Relaxed surfaces of W2S4As3Si3 (P-6)

Miller indices refer to the conventional cell with roughly a = 6.3 Å, c = 14.7 Å. A slab's termination, or an adsorbate's site, needn't be the most stable one. Unless it was free, the lattice is the bulk crystal's, which may come from another functional.

A (0001) slab (6 As, 8 S, 6 Si and 4 W atoms), relaxed in r2SCAN+D4 with the first 10 atoms held:
24
Lattice="6.3384 0 0 -3.1692 5.4892 0 0 0 25.9218" pbc="T T F"
Si 4.223 0 10.799
Si 1.058 1.832 10.799
Si -2.112 3.657 10.799
As 2.109 0 11.878
As -1.054 1.826 11.878
As 2.115 3.663 11.878
S 0 0 15.42
S 3.178 -0.001 15.426
S 1.58 2.737 15.426
S -1.589 2.753 15.426
As 2.112 0 7.369
As -1.056 1.829 7.369
As 2.113 3.66 7.369
Si 4.225 0 8.449
Si 1.057 1.831 8.449
Si -2.112 3.659 8.449
W -0.004 1.829 16.986
W 3.169 1.83 16.987
W -1.583 4.578 16.986
W 1.587 4.571 16.986
S 0 0 18.548
S 3.173 0 18.549
S -1.586 2.748 18.549
S 1.583 2.742 18.549

A (0001) slab (6 As, 8 S, 6 Si and 4 W atoms), relaxed in r2SCAN+D4:
24
Lattice="6.3384 0 0 -3.1692 5.4892 0 0 0 27.114" pbc="T T F"
Si 4.222 0.001 7.726
Si 1.06 1.832 7.726
Si 4.226 3.655 7.726
As -1.054 1.827 8.759
As 2.114 3.663 8.759
As -1.06 5.488 8.759
S 0 0 11.988
S 1.58 2.737 11.997
S -1.588 2.752 11.997
S 0.009 5.489 11.997
W -0.009 1.827 13.557
W 3.169 1.83 13.557
W -1.583 4.583 13.557
W 1.592 4.568 13.557
S 0 0 15.126
S 1.58 2.737 15.117
S -1.588 2.752 15.117
S 0.009 5.489 15.117
As -1.054 1.827 18.355
As 2.114 3.663 18.355
As -1.06 5.488 18.355
Si 4.222 0.001 19.388
Si 1.06 1.832 19.388
Si 4.226 3.655 19.388

A (10-13) slab (18 As, 24 S, 18 Si and 12 W atoms), relaxed in r2SCAN+D4 with the first 26 atoms held:
72
Lattice="6.3384 0 0 3.1692 22.0902 0 0 0 25.8342" pbc="T T F"
Si 7.396 20.756 11.029
As 2.115 3.679 11.147
S 6.338 8.771 11.346
W 3.169 11.178 11.293
W 6.332 11.177 11.294
S 3.178 8.774 11.35
As 8.454 18.672 11.445
Si 1.054 1.598 11.559
S 4.75 12.906 11.842
S 7.918 12.895 11.852
Si 4.227 19.395 12.246
As 5.278 2.317 12.364
As 5.278 17.31 12.662
Si 4.227 0.233 12.781
W 1.587 9.137 13.119
W 4.758 9.129 13.126
S 1.58 6.734 13.174
S 4.749 6.722 13.184
Si 7.392 18.03 13.466
As 2.115 0.956 13.581
S 3.178 10.854 13.677
S 6.338 10.858 13.68
As 8.453 15.95 13.879
Si 4.227 20.962 13.998
Si 4.227 16.664 14.688
As 8.454 21.677 14.805
S 7.929 15.701 6.238
As 2.51 4.29 6.995
Si 0.912 2.525 7.242
Si 4.833 3.169 7.5
S 3.214 12.906 7.648
S 6.304 12.905 7.648
S 4.759 16.912 7.61
As 2.033 0.437 7.669
W 3.224 15.208 7.799
W 6.294 15.208 7.797
Si 4.036 1.314 8.649
Si 1.14 3.905 9.041
As 8.416 21.382 8.983
As 5.254 4.818 9.205
S 1.583 10.831 9.511
S 4.752 10.841 9.511
W 7.928 13.238 9.461
W 4.758 13.257 9.486
Si 1.027 0.014 9.78
S 3.14 15.007 10.08
S 6.382 15.004 10.074
As 5.274 20.025 10.232
Si 4.21 2.922 10.358
S 6.355 4.598 14.894
W 3.166 7.071 14.944
W 6.341 7.089 14.939
S 3.173 4.6 15.043
Si 7.376 19.603 15.244
As 5.13 14.562 15.35
S 1.595 8.798 15.509
S 4.743 8.792 15.514
Si 7.277 15.451 15.837
As 5.261 20.338 16.051
Si 4.273 18.203 16.464
W 1.456 5.022 16.709
W 4.898 5.021 16.7
Si 6.888 17.345 17.033
As 8.472 19.026 17.299
S 3.176 6.602 17.37
S 6.344 6.755 17.408
As 8.273 14.031 17.457
Si 4.691 14.886 17.681
S 1.551 3.376 18.065
S 4.813 3.378 18.061
As 5.089 17.129 18.481
As 6.42 13.738 18.912

A (10-13) slab (18 As, 24 S, 18 Si and 12 W atoms), relaxed in r2SCAN+D4 with the first 26 atoms held:
72
Lattice="6.3384 0 0 3.1692 22.0902 0 0 0 25.8342" pbc="T T F"
Si 7.396 20.756 11.029
As 2.115 3.679 11.147
S 6.338 8.771 11.346
W 3.169 11.178 11.293
W 6.332 11.177 11.294
S 3.178 8.774 11.35
As 8.454 18.672 11.445
Si 1.054 1.598 11.559
S 4.75 12.906 11.842
S 7.918 12.895 11.852
Si 4.227 19.395 12.246
As 5.278 2.317 12.364
As 5.278 17.31 12.662
Si 4.227 0.233 12.781
W 1.587 9.137 13.119
W 4.758 9.129 13.126
S 1.58 6.734 13.174
S 4.749 6.722 13.184
Si 7.392 18.03 13.466
As 2.115 0.956 13.581
S 3.178 10.854 13.677
S 6.338 10.858 13.68
As 8.453 15.95 13.879
Si 4.227 20.962 13.998
Si 4.227 16.664 14.688
As 8.454 21.677 14.805
S 7.929 15.685 6.167
As 2.505 4.287 6.988
Si 0.912 2.522 7.245
Si 4.833 3.165 7.506
S 3.204 12.91 7.649
S 6.312 12.909 7.649
S 4.758 16.881 7.585
As 2.033 0.433 7.672
W 3.171 15.21 7.787
W 6.346 15.209 7.784
Si 4.035 1.309 8.656
Si 1.139 3.911 9.041
As 8.417 21.378 8.984
As 5.254 4.821 9.209
S 1.583 10.824 9.512
S 4.752 10.846 9.51
W 7.927 13.229 9.463
W 4.757 13.263 9.486
Si 1.026 0.012 9.782
S 3.139 15.007 10.077
S 6.382 15.004 10.072
As 5.274 20.023 10.232
Si 4.21 2.922 10.358
S 6.354 4.593 14.899
W 3.166 7.069 14.944
W 6.341 7.084 14.94
S 3.172 4.595 15.033
Si 7.375 19.611 15.23
As 5.122 14.569 15.37
S 1.593 8.795 15.509
S 4.744 8.789 15.515
Si 7.273 15.445 15.829
As 5.263 20.333 16.05
Si 4.237 18.215 16.459
W 1.47 5.016 16.704
W 4.882 5.015 16.695
Si 6.976 17.28 17.127
As 8.468 19.053 17.301
S 3.176 6.6 17.371
S 6.343 6.738 17.406
As 8.252 14.069 17.495
Si 4.682 14.904 17.707
S 4.803 3.377 18.049
S 1.558 3.376 18.056
As 5.094 17.17 18.471
As 6.378 13.712 18.915

A (10-12) slab (18 As, 24 S, 18 Si and 12 W atoms), relaxed in r2SCAN+D4 with the first 26 atoms held:
72
Lattice="6.3384 0 0 0 18.3663 0 0 0 28.0286" pbc="T T F"
S 1.58 5.627 11.783
S 4.75 5.636 11.771
As 2.115 13.71 12.099
Si 4.227 14.578 12.74
Si 1.057 17.553 12.681
As 5.284 0.055 13.321
W 3.169 6.335 13.443
W 6.332 6.335 13.444
S 1.58 8.129 13.649
S 4.75 8.138 13.636
As 5.278 12.618 13.563
S 0 3.987 13.974
S 3.178 3.99 13.978
Si 4.227 16.462 14.144
Si 1.054 13.483 14.208
As 2.115 17.324 14.793
As 2.115 11.526 15.027
W 1.587 4.698 15.639
W 4.758 4.692 15.648
Si 1.054 15.367 15.612
Si 4.227 12.388 15.676
S 0 6.497 15.846
S 3.178 6.493 15.844
S 4.749 2.346 16.184
S 1.58 2.355 16.171
As 5.278 16.232 16.258
S 1.583 8.937 7.41
As 5.12 17.308 7.627
As 1.967 1.433 7.747
S 4.75 10.728 7.843
Si 4.069 0.853 8.522
Si 0.905 17.758 8.572
W 0.04 9.63 9.057
W 3.122 9.636 9.062
As 2.11 15.813 9.127
S 1.577 11.41 9.231
S 3.174 7.302 9.554
S 6.332 7.297 9.556
Si 4.207 16.758 9.786
Si 0.901 1.216 9.933
As 5.117 2.245 10.11
As 5.282 14.772 10.618
Si 4.197 0.299 11.195
W 4.752 7.996 11.228
W 1.585 7.965 11.26
Si 1.051 15.655 11.262
S 0.002 9.794 11.426
S 3.169 9.8 11.433
As 2.111 1.196 11.946
As 5.289 10.377 16.413
Si 4.219 14.283 17.094
Si 1.035 11.268 17.157
As 2.109 15.161 17.736
W 3.165 3.051 17.835
W 0.001 3.012 17.865
S 1.561 4.835 18.045
S 4.776 4.83 18.052
S 3.169 0.666 18.225
As 1.949 9.316 18.24
Si 4.073 10.344 18.423
S 0.01 0.628 18.507
Si 1.04 13.171 18.569
As 5.279 14.113 19.227
Si 0.894 10.713 19.823
Si 4.072 12.169 19.782
W 1.777 1.401 19.972
W 4.569 1.401 19.965
S 3.172 3.278 20.235
S 0.004 3.018 20.333
As 5.135 10.13 20.611
As 1.95 12.62 20.728
S 3.177 0.223 21.455

A (11-25) slab (30 As, 40 S, 30 Si and 20 W atoms), relaxed in r2SCAN+D4 with the first 36 atoms held:
120
Lattice="10.9784 0 0 5.4892 21.6307 0 0 0 25.6561" pbc="T T F"
As 3.663 9.64 11.607
As 7.316 9.639 11.608
As 10.978 9.644 11.603
S 8.226 14.768 11.685
S 13.731 14.767 11.685
W 7.318 16.992 11.748
W 12.808 16.987 11.753
S 8.242 19.214 11.814
S 13.715 19.214 11.814
Si 3.657 7.358 12.254
Si 7.321 7.358 12.255
Si 10.979 7.361 12.252
As 3.663 1.928 12.619
As 7.316 1.927 12.62
As 10.978 1.932 12.615
Si 1.832 3.437 12.69
Si 5.489 3.439 12.688
Si 9.146 3.437 12.69
S 5.489 13.597 12.773
S 10.978 13.6 12.763
W 4.58 15.825 12.833
W 10.059 15.824 12.834
S 10.978 18.043 12.902
S 5.489 18.053 12.899
As 5.489 7.323 13.761
As 9.152 7.318 13.765
As 12.805 7.318 13.765
S 8.242 12.446 13.842
S 13.715 12.446 13.842
W 7.319 14.666 13.91
W 12.807 14.67 13.906
S 8.226 16.893 13.971
S 13.731 16.892 13.972
Si 1.832 5.036 14.412
Si 5.489 5.039 14.409
Si 9.146 5.037 14.412
S 10.677 0.058 6.647
S 8.203 19.455 7.293
S 5.377 0.41 7.368
S 13.79 19.481 7.383
Si 4.638 10.078 7.505
Si 11.96 10.072 7.458
Si 8.31 10.088 7.705
W 7.084 21.388 7.837
As 3.351 6.489 8.228
As 7.003 6.477 8.235
As 10.681 6.476 8.229
Si 12.459 7.964 8.446
S 10.973 18.444 8.399
Si 8.807 7.923 8.466
Si 5.141 7.959 8.45
As 13.782 11.241 8.522
S 5.473 18.216 8.461
As 6.414 11.278 8.6
As 10.172 11.255 8.552
W 15.617 20.437 8.589
W 9.858 20.605 8.568
S 8.265 17.072 9.524
S 13.694 17.119 9.524
W 7.32 19.266 9.611
W 12.864 19.373 9.569
S 13.917 21.574 9.682
S 2.654 0.076 9.839
Si 9.156 9.54 10.109
Si 5.516 9.56 10.104
Si 12.845 9.57 10.077
As 1.736 4.238 10.458
As 5.392 4.232 10.454
As 9.054 4.227 10.454
Si 3.549 5.749 10.517
Si 7.207 5.738 10.522
Si 10.861 5.744 10.52
S 5.488 15.915 10.606
S 10.971 15.955 10.597
W 15.541 18.135 10.692
W 10.065 18.19 10.664
S 11.002 20.472 10.695
S 5.533 20.345 10.8
Si 3.636 1.129 14.84
Si 7.295 1.136 14.841
Si 10.956 1.127 14.836
S 5.529 11.298 14.853
S 11.002 11.176 14.974
W 4.562 13.513 14.972
W 10.065 13.458 15
S 5.488 15.734 15.059
S 10.97 15.694 15.069
As 7.297 21.267 15.085
As 10.958 21.276 15.088
As 14.613 21.271 15.087
S 8.146 9.953 15.797
As 3.659 5.033 15.929
As 7.316 5.033 15.927
As 10.976 5.029 15.927
S 2.939 10.082 15.95
W 7.316 12.384 16.042
W 12.866 12.276 16.086
S 13.692 14.534 16.136
S 8.264 14.579 16.136
Si 3.645 2.741 16.555
Si 7.306 2.741 16.562
Si 10.965 2.736 16.553
W 9.852 11.038 17.093
W 4.643 11.211 17.066
S 5.473 13.43 17.199
S 10.972 13.199 17.266
Si 7.301 21.621 17.476
Si 10.96 21.628 17.477
Si 14.62 21.624 17.477
W 7.084 10.249 17.806
As 1.814 2.348 18.015
As 9.138 2.35 18.018
As 5.472 2.353 18.018
S 10.849 9.594 18.288
S 13.79 12.149 18.27
S 8.193 12.184 18.361
As 5.471 20.524 18.473
As 9.133 20.522 18.469
As 12.788 20.524 18.471
S 5.191 9.949 18.998

A (11-25) slab (30 As, 40 S, 30 Si and 20 W atoms), relaxed in r2SCAN+D4 with the first 36 atoms held:
120
Lattice="10.9784 0 0 5.4892 21.6307 0 0 0 25.6561" pbc="T T F"
As 3.663 9.64 11.607
As 7.316 9.639 11.608
As 10.978 9.644 11.603
S 8.226 14.768 11.685
S 13.731 14.767 11.685
W 7.318 16.992 11.748
W 12.808 16.987 11.753
S 8.242 19.214 11.814
S 13.715 19.214 11.814
Si 3.657 7.358 12.254
Si 7.321 7.358 12.255
Si 10.979 7.361 12.252
As 3.663 1.928 12.619
As 7.316 1.927 12.62
As 10.978 1.932 12.615
Si 1.832 3.437 12.69
Si 5.489 3.439 12.688
Si 9.146 3.437 12.69
S 5.489 13.597 12.773
S 10.978 13.6 12.763
W 4.58 15.825 12.833
W 10.059 15.824 12.834
S 10.978 18.043 12.902
S 5.489 18.053 12.899
As 5.489 7.323 13.761
As 9.152 7.318 13.765
As 12.805 7.318 13.765
S 8.242 12.446 13.842
S 13.715 12.446 13.842
W 7.319 14.666 13.91
W 12.807 14.67 13.906
S 8.226 16.893 13.971
S 13.731 16.892 13.972
Si 1.832 5.036 14.412
Si 5.489 5.039 14.409
Si 9.146 5.037 14.412
S 10.659 0.097 6.663
S 8.196 19.454 7.293
S 5.365 0.412 7.356
S 13.791 19.485 7.384
Si 11.978 10.083 7.534
Si 4.657 10.082 7.552
Si 8.321 10.086 7.605
W 7.075 21.389 7.829
As 3.351 6.487 8.231
As 7.01 6.48 8.231
As 10.675 6.484 8.23
S 10.973 18.445 8.397
Si 5.145 7.95 8.456
Si 8.804 7.941 8.461
Si 12.463 7.956 8.458
S 5.473 18.216 8.461
As 6.47 11.272 8.567
As 10.154 11.268 8.554
As 13.798 11.265 8.551
W 15.626 20.437 8.587
W 9.856 20.604 8.561
S 8.265 17.073 9.524
S 13.694 17.119 9.524
W 7.319 19.267 9.614
W 12.866 19.375 9.568
S 13.914 21.571 9.682
S 2.649 0.071 9.83
Si 5.512 9.561 10.097
Si 9.165 9.561 10.097
Si 12.837 9.57 10.094
As 1.735 4.236 10.457
As 5.395 4.23 10.452
As 9.055 4.226 10.452
Si 3.55 5.745 10.521
Si 7.209 5.74 10.522
Si 10.861 5.745 10.521
S 5.487 15.916 10.606
S 10.971 15.956 10.597
W 15.541 18.136 10.692
W 10.065 18.191 10.663
S 11 20.475 10.689
S 5.53 20.347 10.801
Si 3.637 1.133 14.843
Si 7.296 1.139 14.843
Si 10.956 1.13 14.837
S 5.528 11.297 14.852
S 11.001 11.174 14.977
W 4.562 13.512 14.971
W 10.065 13.458 15.001
S 5.488 15.734 15.059
S 10.97 15.693 15.069
As 7.297 21.269 15.082
As 10.958 21.276 15.084
As 14.614 21.272 15.082
S 8.142 9.956 15.801
As 3.659 5.038 15.931
As 7.316 5.036 15.929
As 10.976 5.033 15.928
S 2.937 10.082 15.949
W 7.315 12.383 16.04
W 12.867 12.274 16.087
S 13.692 14.532 16.136
S 8.264 14.577 16.136
Si 3.645 2.744 16.556
Si 7.306 2.743 16.563
Si 10.965 2.74 16.553
W 9.85 11.039 17.097
W 4.65 11.209 17.066
S 5.472 13.428 17.2
S 10.973 13.198 17.267
Si 1.812 0.004 17.472
Si 5.472 0.007 17.473
Si 9.132 0.005 17.472
W 7.078 10.247 17.809
As 1.814 2.357 18.018
As 5.473 2.359 18.022
As 9.138 2.357 18.021
S 10.838 9.59 18.296
S 13.79 12.142 18.268
S 8.187 12.184 18.361
As 5.472 20.526 18.437
As 9.131 20.526 18.435
As 12.791 20.527 18.436
S 5.179 9.917 18.984
